Relaxed structures: amorphous In56Sn20Mg19Si5 oxide

A learned potential made each cell by melting and quenching, and DFT then relaxed it at 0 K.

A cell of the glass, with its volume free (In22Mg7O60Si2Sn8), relaxed in r2SCAN+rVV10:
99
Lattice="10.8562 0 0 0 10.8562 0 0 0 10.8562" pbc="T T T"
O 2.933 3.404 0.145
Mg 0.519 9.699 0.246
O 4.335 0.885 0.324
O 10.184 8.13 0.444
Sn 3.645 8.229 0.365
In 8.4 0.576 0.609
In 10.035 3.864 0.6
In 7.431 5.536 0.819
In 5.104 2.84 0.885
O 3.966 6.282 1.031
O 2.263 9.414 1.112
In 2.195 4.91 1.383
O 9.592 2.028 1.512
In 6.912 8.844 1.692
O 4.819 9.061 1.801
O 6.291 4.199 1.942
O 9.332 5.447 1.984
In 3.428 0.053 2.079
Mg 10.26 7.253 2.083
O 0.616 3.73 2.279
O 7.487 10.79 2.291
O 1.268 6.587 2.412
O 6.893 6.869 2.365
O 2.142 1.592 2.717
O 10.594 10.56 2.663
O 5.038 1.776 2.813
In 5.074 5.663 2.85
O 3.5 4.332 2.938
Sn 0.16 1.654 2.959
In 6.771 1.1 3.765
In 10.407 4.782 3.776
O 9.542 7.947 3.761
O 3.522 6.96 3.925
Si 1.853 7.078 3.864
In 4.602 8.741 3.92
O 6.713 8.841 3.94
In 3.492 2.622 3.975
Mg 7.771 7.106 4.146
O 3.654 10.492 4.058
O 1.426 8.567 4.221
O 10.095 2.817 4.364
Sn 10.527 9.608 4.489
O 1.143 5.883 4.827
O 6.106 5.873 4.795
O 0.476 0.654 5.136
O 7.489 2.407 5.202
O 9.083 5.481 5.33
O 8.71 10.65 5.322
O 6.013 0.244 5.532
In 7.316 4.37 5.671
O 3.633 1.93 5.873
O 3.848 4.757 5.907
Sn 7.087 9.408 5.867
Mg 4.146 10.794 5.881
O 5.081 8.597 5.997
In 9.618 1.687 6.067
O 7.787 7.56 6.146
Sn 4.787 6.585 6.274
O 10.461 8.817 6.397
Sn 1.961 5.337 6.645
Sn 9.65 7.026 6.673
O 2.873 7.161 6.738
In 1.763 1.292 6.807
Mg 6.933 1.203 6.937
O 1.099 3.518 6.894
O 2.839 10.41 7.171
O 6.315 4.131 7.431
In 4.3 3.202 7.525
O 0.303 6.108 7.674
O 8.406 2.217 7.75
O 7.135 9.967 7.839
O 10.829 0.742 7.861
O 5.597 6.79 8.058
In 2.692 8.705 8.212
Mg 10.059 9.629 8.203
O 5.637 1.676 8.284
O 3.139 4.857 8.383
O 2.717 2.122 8.532
O 9.113 7.691 8.56
In 7.052 8.131 9.007
Sn 7.172 3.181 9.085
O 0.814 8.952 9.136
In 1.511 3.792 9.163
Si 10.766 1.105 9.479
O 4.422 9.245 9.594
In 5.676 0.093 9.703
O 10.604 2.706 9.683
In 4.588 5.846 9.679
In 0.115 7.049 9.702
O 2.782 7.159 9.744
O 9.621 0.012 9.903
O 5.524 4.013 9.992
O 8.393 4.413 10.182
Mg 2.769 1.555 10.346
O 1.123 0.641 10.446
O 6.943 1.794 10.601
O 0.672 5.187 10.572
O 6.346 6.955 10.568
O 7.166 9.69 10.637

A cell of the glass, with its volume free (In22Mg8O61Si2Sn8), relaxed in r2SCAN+rVV10:
101
Lattice="10.9233 0 0 0 10.9233 0 0 0 10.9233" pbc="T T T"
In 5.533 0.786 0.416
O 8.22 4.464 0.396
O 9.366 10.538 0.361
Mg 0.022 0.783 0.475
O 5.424 2.811 0.761
In 6.178 8.215 0.845
Sn 3.685 3.727 0.922
O 2.969 5.606 0.884
O 3.733 8.521 1.03
In 8.052 2.619 1.297
Sn 9.038 6.016 1.339
O 10.139 2.263 1.505
O 10.862 5.132 1.509
O 1.332 10.522 1.462
O 2.09 2.663 1.641
O 9.974 7.848 1.77
O 7.098 0.944 2.102
O 5.436 6.686 2.082
Mg 8.433 10.469 2.057
O 4.369 0.575 2.358
O 7.165 9.056 2.497
Sn 0.412 3.489 2.664
O 4.567 3.872 2.827
In 0.567 8.992 2.778
In 3.709 7.419 2.867
In 2.406 0.901 3.009
O 8.081 6.269 3.026
O 7.375 3.451 3.213
In 5.666 1.979 3.286
In 6.258 5.363 3.382
O 1.779 7.487 3.431
O 9.724 9.978 3.446
O 1.79 4.674 3.667
Mg 8.782 8.048 3.691
O 0.725 1.967 3.943
O 9.883 4.175 3.967
In 6.043 9.608 4.153
O 1.523 10.282 4.251
Si 8.502 3.526 4.444
Sn 3.557 4.109 4.537
O 4.611 5.893 4.633
O 4.286 8.676 4.577
In 10.485 0.443 4.805
O 3.209 1.934 4.808
O 10.246 7.107 4.861
O 6.062 0.609 4.953
O 8.705 2.039 5.053
In 1.249 6.261 5.069
O 5.302 3.226 5.24
O 7.498 8.468 5.176
O 7.708 4.67 5.389
In 2.586 9.468 5.817
O 2.41 4.491 6.126
Mg 1.667 2.512 6.165
In 9.259 5.922 6.191
Sn 4.679 1.404 6.264
Mg 4.598 7.049 6.292
O 2.617 7.403 6.339
O 9.236 10.443 6.352
O 0.592 1.011 6.542
In 7.934 1.156 6.794
In 6.26 4.114 6.9
O 4.023 10.545 6.928
Sn 7.923 8.938 7.069
O 9.605 4.017 7.221
O 0.35 5.951 7.273
O 0.964 9.361 7.283
O 6.222 2.104 7.437
O 3.376 2.334 7.486
O 4.726 5.349 7.514
O 5.968 8.019 7.541
O 8.546 7.14 7.681
O 6.948 10.498 7.902
O 1.18 3.425 8.024
Si 10.918 4.515 8.027
Sn 10.731 10.856 8.005
Sn 3.106 4.318 8.122
In 1.548 7.624 8.211
O 9.283 1.39 8.477
O 7.297 4.638 8.559
In 5.045 9.647 8.678
O 9.334 9.517 8.791
In 6.988 6.583 9.019
Mg 2.648 1.57 9.187
O 2.44 5.924 9.153
O 3.23 8.61 9.204
In 8.636 3.34 9.377
O 10.476 4.72 9.591
Mg 8.079 0.034 9.696
O 1.029 0.402 9.653
O 3.131 3.352 9.937
O 3.945 0.304 9.994
O 5.492 7.073 10.205
O 0.745 7.72 10.265
O 7.55 1.811 10.366
Mg 3.649 7.031 10.485
O 6.384 9.95 10.504
In 9.812 8.603 10.631
In 1.087 5.643 10.805
O 8.189 7.242 10.805
In 2.536 9.829 10.787

A cell of the glass, with its volume free (In22Mg7O60Si2Sn8), relaxed in r2SCAN+rVV10:
99
Lattice="10.8768 0 0 0 10.8768 0 0 0 10.8768" pbc="T T T"
O 1.699 0.106 0.33
In 9.407 7.105 0.273
Si 7.432 3.647 0.552
O 4.474 0.21 0.746
Mg 1.978 3.964 0.76
O 2.228 8.191 0.776
O 6.967 2.068 0.875
O 0.721 2.385 1.023
O 3.401 5.493 1.124
O 8.811 4.121 1.181
O 6.142 4.488 1.179
In 6.206 6.638 1.169
O 4.855 8.272 1.153
In 0.523 9.472 1.371
O 3.558 2.829 1.515
Sn 8.289 0.64 1.553
O 9.314 9.843 1.727
O 8.003 7.131 1.865
O 0.763 4.777 2.031
O 10.543 7.605 2.046
In 2.434 1.129 2.109
Sn 3.374 7.278 2.209
Mg 5.074 9.942 2.254
In 10.276 3.275 2.425
Sn 4.523 4.202 2.578
O 6.787 10.773 2.693
O 9.361 1.516 2.947
O 5.043 6.166 2.987
O 1.333 10.24 3.153
In 8.868 8.505 3.266
In 0.139 6.095 3.382
O 3.941 0.382 3.494
O 1.236 2.091 3.59
O 5.905 3.212 3.705
O 2.096 6.831 3.668
O 4.249 8.604 3.677
In 5.762 1.177 4.105
Mg 10.791 0.669 4.164
O 9.71 4.439 4.163
O 3.465 4.286 4.41
In 5.718 7.313 4.678
In 2.835 9.839 4.689
O 9.572 10.029 4.746
O 10.016 7.234 4.802
O 7.507 8.316 4.94
O 6.888 5.614 5.142
In 1.853 3.039 5.243
In 2.78 6.052 5.511
O 10.423 2.44 5.648
Si 9.379 3.696 5.592
O 6.707 0.265 5.662
Sn 6.011 3.854 5.662
O 7.882 3.139 5.941
In 0.13 8.779 5.877
O 1.079 10.684 5.888
O 4.958 2.041 6.076
O 2.033 8.036 6.091
In 8.504 6.572 6.217
Sn 8.149 9.922 6.205
O 4.508 6.91 6.257
O 3.95 10.105 6.566
O 1.736 4.669 6.665
O 9.711 4.863 6.74
O 1.973 2.067 7.062
Mg 10.645 1.357 7.203
O 9.424 8.541 7.243
Sn 5.491 0.42 7.349
O 5.069 4.395 7.309
O 6.683 9.435 7.527
O 8.927 0.366 7.579
In 2.286 0.064 7.683
In 3.594 8.082 7.655
O 7.324 6.42 7.893
In 3.426 3.195 8.088
In 0.272 4.507 8.337
O 0.455 0.273 8.717
O 3.901 0.991 8.729
O 10.154 2.684 8.696
Mg 6.358 4.834 8.755
O 6.496 1.202 8.887
O 2.859 6.384 8.878
Sn 6.59 7.954 8.913
O 2.23 9.148 8.854
Mg 8.284 1.976 8.967
O 4.839 8.855 9.17
In 9.476 9.892 9.157
O 1.725 3.422 9.612
O 4.609 3.688 9.756
O 7.519 3.695 9.803
O 10.66 6.008 9.754
In 1.338 7.417 9.779
O 5.83 6.352 10.006
Sn 0.414 1.672 10.133
Mg 4.044 5.517 10.138
O 8.065 8.506 10.09
O 10.68 8.698 10.365
O 9.256 0.83 10.534
In 5.131 1.789 10.452
In 3.464 9.679 10.541

A cell of the glass, with its volume free (In22Mg8O61Si2Sn8), relaxed in r2SCAN+rVV10:
101
Lattice="10.7976 0 0 0 10.7976 0 0 0 10.7976" pbc="T T T"
O 9.575 6.035 0.02
Sn 8.147 4.522 0.086
Mg 4.541 5.288 0.148
O 4.197 1.018 0.204
Mg 2.847 2.594 0.286
O 9.991 0.546 0.356
O 4.926 8.948 0.506
O 7.27 0.41 0.603
Mg 0.251 4.731 0.81
Mg 6.072 7.339 0.759
O 6.581 5.377 0.969
O 2.233 9.189 0.968
In 5.829 1.975 1.223
O 9.406 3.734 1.433
In 9.131 7.853 1.422
Mg 2.579 7.151 1.63
O 4.563 3.71 1.783
O 4.476 6.532 1.77
In 3.815 10.249 1.78
O 1.956 2.454 2.016
In 8.826 0.372 2.137
O 1.582 5.293 2.252
O 7.105 7.617 2.46
O 9.915 9.454 2.55
O 4.815 0.891 2.818
O 7.399 1.936 2.814
Sn 5.538 5.217 2.79
O 9.638 6.406 2.764
Mg 2.927 3.895 2.995
Si 1.32 1.609 3.23
O 1.882 0.085 3.343
O 10.477 1.626 3.303
O 1.726 7.87 3.322
O 7.173 10.14 3.269
In 9.041 3.31 3.373
Si 6.639 8.641 3.628
Sn 0.605 6.275 3.726
O 5 8.737 3.701
O 7.155 4.826 3.875
In 0.513 9.435 4.133
Sn 6.214 0.878 4.239
O 4.156 4.944 4.235
O 2.009 2.516 4.524
O 10.285 4.66 4.501
In 8.505 6.361 4.562
O 7.42 8.125 4.974
O 5.303 2.461 5.127
O 8.353 2.658 5.163
O 10.263 7.536 5.153
O 1.691 5.83 5.414
In 3.844 8.838 5.41
O 4.532 10.792 5.643
O 10.147 10.428 5.712
O 7.336 0.132 5.835
In 6.702 3.799 5.8
In 0.946 3.851 5.765
O 1.854 8.972 5.968
In 3.517 1.94 6.182
In 3.728 5.595 6.166
Mg 8.758 8.93 6.284
O 7.918 5.491 6.42
O 4.946 7.33 6.418
In 9.001 1.311 6.529
In 0.779 7.189 6.861
O 2.685 3.852 6.997
O 10.429 3.127 7.126
In 5.896 0.029 7.302
O 5.415 4.763 7.286
In 0.732 10.25 7.361
O 1.992 1.156 7.463
O 7.539 2.862 7.649
Sn 8.96 4.374 7.84
Sn 6.323 6.547 7.812
O 2.614 6.69 7.826
O 7.736 7.955 7.826
O 10.247 8.575 7.774
O 4.749 1.665 7.96
O 10.308 5.907 8.082
O 10.024 0.758 8.332
O 4.731 9.631 8.619
O 7.422 10.78 8.669
Mg 5.662 3.244 8.755
In 0.513 2.307 8.965
In 2.497 4.959 8.995
In 3.373 0.457 9.099
O 7.684 5.457 9.054
O 1.924 9.526 9.061
Sn 9.246 7.417 9.207
O 5.265 6.774 9.534
In 3.49 8.026 9.475
O 9.408 3.331 9.592
In 8.434 1.385 9.834
O 4.041 3.796 9.814
In 6.446 9.727 10.15
O 1.306 3.793 10.194
O 1.676 1.083 10.25
O 6.871 2.938 10.419
O 2.72 6.403 10.578
O 7.746 8.094 10.595
O 10.428 8.45 10.582
Sn 0.75 10.089 10.763

A cell of the glass, with its volume free (In22Mg7O60Si2Sn8), relaxed in r2SCAN+rVV10:
99
Lattice="10.714 0 0 0 10.714 0 0 0 10.714" pbc="T T T"
In 10.474 3.717 0.037
O 9.609 8.513 0.194
O 3.706 4.356 0.263
O 3.606 1.73 0.556
O 0.569 1.794 0.759
O 6.357 1.522 0.914
O 6.253 4.799 1.009
O 8.896 2.866 1.125
In 10.614 6.743 1.171
Sn 2.701 5.691 1.45
O 1.492 9.844 1.355
O 9.047 0.131 1.484
Sn 6.402 6.89 1.453
O 4.309 7.139 1.504
Si 8.913 9.222 1.505
O 4.642 10.103 1.459
O 0.799 4.831 1.591
O 7.307 8.894 1.68
In 4.988 3.168 1.798
O 8.491 6.211 1.833
In 2.853 0.549 2.186
In 8.078 4.261 2.403
Sn 10.325 1.601 2.506
In 6.23 0.009 2.646
O 1.691 7.188 2.641
O 9.749 8.438 2.676
O 3.691 4.576 2.931
Mg 3.753 8.37 3.176
Mg 0.855 9.089 3.175
O 4.418 1.667 3.3
O 1.541 1.879 3.365
O 6.433 3.72 3.542
O 6.505 6.875 3.48
O 9.401 3.003 3.632
Mg 8.542 7.159 3.593
O 10.503 0.047 3.833
O 2.57 9.94 3.861
O 7.598 0.64 4.01
O 5.246 9.46 4.12
In 5.263 5.394 4.309
In 2.914 3.156 4.359
O 9.439 5.715 4.554
In 1.647 6.448 4.66
O 3.684 6.933 4.676
Mg 7.153 2.353 4.864
O 1.323 4.458 4.867
O 0.449 8.036 5.239
O 8.247 8.337 5.233
In 9.001 10.31 5.207
In 1.388 0.594 5.256
Sn 10.134 3.909 5.325
In 4.408 0.168 5.42
In 6.168 8.202 5.448
O 4.262 4.199 5.714
O 3.072 1.749 5.964
O 0.063 2.148 6.045
O 8.203 3.493 6.043
O 5.79 1.681 6.08
O 5.807 6.381 6.223
In 9.355 6.856 6.333
O 2.786 9.848 6.552
O 0.028 10.293 6.604
O 5.793 9.781 6.924
O 8.204 0.444 6.953
In 3.89 6.009 6.973
O 10.156 4.93 7.143
O 1.949 6.704 7.082
Sn 1.181 8.68 7.097
Sn 4.773 2.862 7.241
O 7.906 6.204 7.814
Si 7.105 10.355 7.816
In 10.262 1.352 7.872
Sn 8.218 4.251 7.863
O 10.332 7.662 8.005
O 3.716 4.22 8.277
Mg 2.988 10.634 8.328
O 6.307 3.815 8.43
O 7.51 8.903 8.423
O 4.211 1.518 8.702
In 0.802 5.881 8.697
Mg 5.687 8.234 8.837
O 1.494 1.143 8.881
O 4.295 6.876 8.878
O 9.076 2.877 9.042
O 1.731 9.146 9.009
O 6.689 0.547 9.144
O 1.088 3.936 9.232
In 8.63 7.418 9.383
O 9.544 0.21 9.452
O 4.353 9.572 9.488
In 2.684 2.797 9.67
In 5.265 5.172 9.735
O 9.824 5.753 10.094
Mg 3.084 8.108 10.06
O 6.626 7.04 10.204
Sn 5.016 0.486 10.42
In 0.623 10.506 10.353
In 8.191 1.415 10.463
O 1.787 6.727 10.593

A cell of the glass, with its volume free (In22Mg8O59Si2Sn7), relaxed in r2SCAN+rVV10:
98
Lattice="10.7625 0 0 0 10.7625 0 0 0 10.7625" pbc="T T T"
Mg 8.303 5.766 0.019
O 6.881 4.607 0.53
In 0.311 7.802 0.451
O 9.264 1.487 0.598
O 4.055 7.531 0.576
O 1.242 9.689 0.564
Sn 2.593 3.061 0.876
O 9.255 8.952 0.974
Sn 4.99 0.959 1.055
In 7.914 2.97 1.141
Mg 8.324 10.628 1.25
O 9.634 6.366 1.293
O 1.236 1.602 1.581
O 6.388 8.271 1.774
O 3.832 10.271 1.97
O 4.209 2.493 2.099
In 3.342 6.174 2.065
O 6.51 0.216 2.156
O 1.953 4.38 2.185
O 1.445 7.044 2.223
In 1.797 10.48 2.424
O 9.471 3.777 2.474
In 8.354 7.631 2.46
In 0.192 5.4 2.607
In 10.518 2.074 2.916
Sn 5.056 9.097 2.978
O 9.164 0.556 3.246
O 7.129 2.884 3.186
O 4.713 5.256 3.186
O 7.385 6.071 3.407
O 0.699 9.175 3.535
O 3.844 7.719 3.71
In 4.962 3.395 3.818
In 7.101 0.922 4.104
O 2.463 0.672 4.184
Sn 8.228 4.439 4.19
O 8.203 8.681 4.221
O 9.984 5.467 4.451
Mg 5.702 6.196 4.572
O 5.598 10.032 4.597
O 0.807 2.713 4.731
In 1.863 7.915 4.74
In 9.883 9.792 4.686
O 5.413 1.838 5.163
O 6.549 4.524 5.331
Si 1.61 1.407 5.354
O 1.805 5.846 5.414
Mg 4.111 0.281 5.678
O 8.166 0.076 5.75
O 3.959 4.256 5.841
Mg 0.183 4.381 5.774
O 0.337 0.466 5.933
O 8.995 3.326 5.89
In 6.998 9.064 5.995
O 0.145 8.418 6.102
O 2.81 9.331 6.059
O 5.755 7.365 6.176
O 2.723 1.585 6.5
Si 2.79 5.134 6.518
In 5.667 3.274 6.744
In 9.328 1.271 6.929
Mg 9.925 7.248 7.258
In 4.178 8.359 7.25
O 5.441 10.224 7.273
O 1.791 4.144 7.439
O 10.059 5.322 7.433
O 8.149 8.039 7.446
O 3.361 6.249 7.539
In 1.005 9.612 7.636
O 7.451 2.122 7.822
Sn 8.552 3.902 7.917
Mg 6.695 6.767 7.973
O 10.244 2.689 8.204
O 6.731 4.775 8.202
Mg 2.68 2.242 8.35
O 4.719 2.535 8.436
O 9.79 10.668 8.497
O 1.634 0.534 8.803
In 6.15 0.691 8.838
O 2.615 8.604 8.768
O 5.15 7.502 8.926
Sn 0.45 4.582 9.032
O 10.6 8.033 9.024
In 8.794 8.958 9.366
In 3.206 6.613 9.62
O 9.293 4.442 9.791
In 10.723 1.305 9.898
In 5.522 3.872 9.94
O 1.357 3.052 9.98
O 7.484 7.28 9.977
O 7.258 10.068 10.122
In 2.812 10.167 10.131
O 1.262 6.016 10.15
O 4.867 10.193 10.302
O 3.424 1.51 10.604
Sn 5.872 8.388 10.573
O 6.323 1.976 10.666
O 3.719 4.623 10.653
